Relaxed crystal structures

CsNaO (R-3m), relaxed in r2SCAN+rVV10:
{"group": "R-3m", "cell": {"a": 3.969, "c": 29.615}, "sites": [["Cs", "6c", 0, 0, 0.1062], ["Na", "6c", 0, 0, 0.3594], ["O", "6c", 0, 0, 0.2803]]}

RbNaO (R-3m), relaxed in r2SCAN+rVV10:
{"group": "R-3m", "cell": {"a": 4.018, "c": 26.006}, "sites": [["Rb", "6c", 0, 0, 0.1113], ["Na", "6c", 0, 0, 0.3626], ["O", "6c", 0, 0, 0.2731]]}

RbNa3O2 (R-3m), relaxed in r2SCAN+rVV10:
{"group": "R-3m", "cell": {"a": 3.928, "c": 45.796}, "sites": [["Rb", "6c", 0, 0, 0.2002], ["Na", "6c", 0, 0, 0.3161], ["Na", "6c", 0, 0, 0.4187], ["Na", "6c", 0, 0, 0.0513], ["O", "6c", 0, 0, 0.3675], ["O", "6c", 0, 0, 0.1029]]}

KNaCaO2 (P-3m1), relaxed in r2SCAN+rVV10:
{"group": "P-3m1", "cell": {"a": 3.599, "c": 15.953}, "sites": [["K", "2d", "1/3", "2/3", 0.3572], ["Na", "2d", "1/3", "2/3", 0.949], ["Ca", "2c", 0, 0, 0.1889], ["O", "2d", "1/3", "2/3", 0.1051], ["O", "2d", "1/3", "2/3", 0.7308]]}

K2Na4Sr12O15 (P-3m1), relaxed in r2SCAN+rVV10:
{"group": "P-3m1", "cell": {"a": 3.679, "c": 47.357}, "sites": [["K", "2d", "1/3", "2/3", 0.4697], ["Na", "2c", 0, 0, 0.4243], ["Na", "2d", "1/3", "2/3", 0.6092], ["Sr", "2d", "1/3", "2/3", 0.9689], ["Sr", "2c", 0, 0, 0.0932], ["Sr", "2d", "1/3", "2/3", 0.1553], ["Sr", "2d", "1/3", "2/3", 0.7825], ["Sr", "2c", 0, 0, 0.2796], ["Sr", "2d", "1/3", "2/3", 0.3417], ["O", "1a", 0, 0, 0], ["O", "2d", "1/3", "2/3", 0.0621], ["O", "2d", "1/3", "2/3", 0.8757], ["O", "2c", 0, 0, 0.1864], ["O", "2d", "1/3", "2/3", 0.2485], ["O", "2d", "1/3", "2/3", 0.6893], ["O", "2c", 0, 0, 0.3726], ["O", "2d", "1/3", "2/3", 0.5579]]}

Na2Li4Mg10O13 (R-3m), relaxed in r2SCAN+rVV10:
{"group": "R-3m", "cell": {"a": 3.024, "c": 108.626}, "sites": [["Na", "6c", 0, 0, 0.1476], ["Li", "6c", 0, 0, 0.216], ["Li", "6c", 0, 0, 0.4632], ["Mg", "6c", 0, 0, 0.3444], ["Mg", "6c", 0, 0, 0.0332], ["Mg", "6c", 0, 0, 0.2779], ["Mg", "6c", 0, 0, 0.4109], ["Mg", "6c", 0, 0, 0.0997], ["O", "3a", 0, 0, 0], ["O", "6c", 0, 0, 0.3112], ["O", "6c", 0, 0, 0.3776], ["O", "6c", 0, 0, 0.0664], ["O", "6c", 0, 0, 0.2447], ["O", "6c", 0, 0, 0.4441], ["O", "6c", 0, 0, 0.1975]]}

K2Na4Ca18O21 (P-3m1), relaxed in r2SCAN+rVV10:
{"group": "P-3m1", "cell": {"a": 3.43, "c": 64.264}, "sites": [["K", "2d", "1/3", "2/3", 0.4609], ["Na", "2c", 0, 0, 0.4243], ["Na", "2d", "1/3", "2/3", 0.6022], ["Ca", "2d", "1/3", "2/3", 0.9787], ["Ca", "2c", 0, 0, 0.0638], ["Ca", "2d", "1/3", "2/3", 0.1064], ["Ca", "2d", "1/3", "2/3", 0.851], ["Ca", "2c", 0, 0, 0.1915], ["Ca", "2d", "1/3", "2/3", 0.2341], ["Ca", "2d", "1/3", "2/3", 0.7233], ["Ca", "2c", 0, 0, 0.3193], ["Ca", "2d", "1/3", "2/3", 0.3619], ["O", "1a", 0, 0, 0], ["O", "2d", "1/3", "2/3", 0.0426], ["O", "2d", "1/3", "2/3", 0.9149], ["O", "2c", 0, 0, 0.1277], ["O", "2d", "1/3", "2/3", 0.1702], ["O", "2d", "1/3", "2/3", 0.7872], ["O", "2c", 0, 0, 0.2553], ["O", "2d", "1/3", "2/3", 0.2979], ["O", "2d", "1/3", "2/3", 0.6596], ["O", "2c", 0, 0, 0.3829], ["O", "2d", "1/3", "2/3", 0.5622]]}

K2Na4Sr12O15 (P-3m1), relaxed in vdW-DF-cx:
{"group": "P-3m1", "cell": {"a": 3.679, "c": 48.604}, "sites": [["K", "2d", "1/3", "2/3", 0.4605], ["Na", "2c", 0, 0, 0.4152], ["Na", "2d", "1/3", "2/3", 0.6191], ["Sr", "2d", "1/3", "2/3", 0.9698], ["Sr", "2c", 0, 0, 0.0907], ["Sr", "2d", "1/3", "2/3", 0.1512], ["Sr", "2d", "1/3", "2/3", 0.7883], ["Sr", "2c", 0, 0, 0.2722], ["Sr", "2d", "1/3", "2/3", 0.3326], ["O", "1a", 0, 0, 0], ["O", "2d", "1/3", "2/3", 0.0605], ["O", "2d", "1/3", "2/3", 0.879], ["O", "2c", 0, 0, 0.1815], ["O", "2d", "1/3", "2/3", 0.2419], ["O", "2d", "1/3", "2/3", 0.6976], ["O", "2c", 0, 0, 0.3626], ["O", "2d", "1/3", "2/3", 0.5674]]}

K2Na4Sr12O15 (I4/mmm), relaxed in r2SCAN+rVV10:
{"group": "I4/mmm", "cell": {"a": 3.661, "c": 81.398}, "sites": [["K", "4e", 0, 0, 0.0457], ["Na", "8g", 0, 0.5, 0.0171], ["Sr", "4e", 0, 0, 0.423], ["Sr", "4e", 0, 0, 0.1084], ["Sr", "4e", 0, 0, 0.3601], ["Sr", "4e", 0, 0, 0.1713], ["Sr", "4e", 0, 0, 0.2972], ["Sr", "4e", 0, 0, 0.2343], ["O", "2a", 0, 0, 0], ["O", "4e", 0, 0, 0.4655], ["O", "4e", 0, 0, 0.078], ["O", "4e", 0, 0, 0.392], ["O", "4e", 0, 0, 0.14], ["O", "4e", 0, 0, 0.3287], ["O", "4e", 0, 0, 0.2028], ["O", "4e", 0, 0, 0.2657]]}
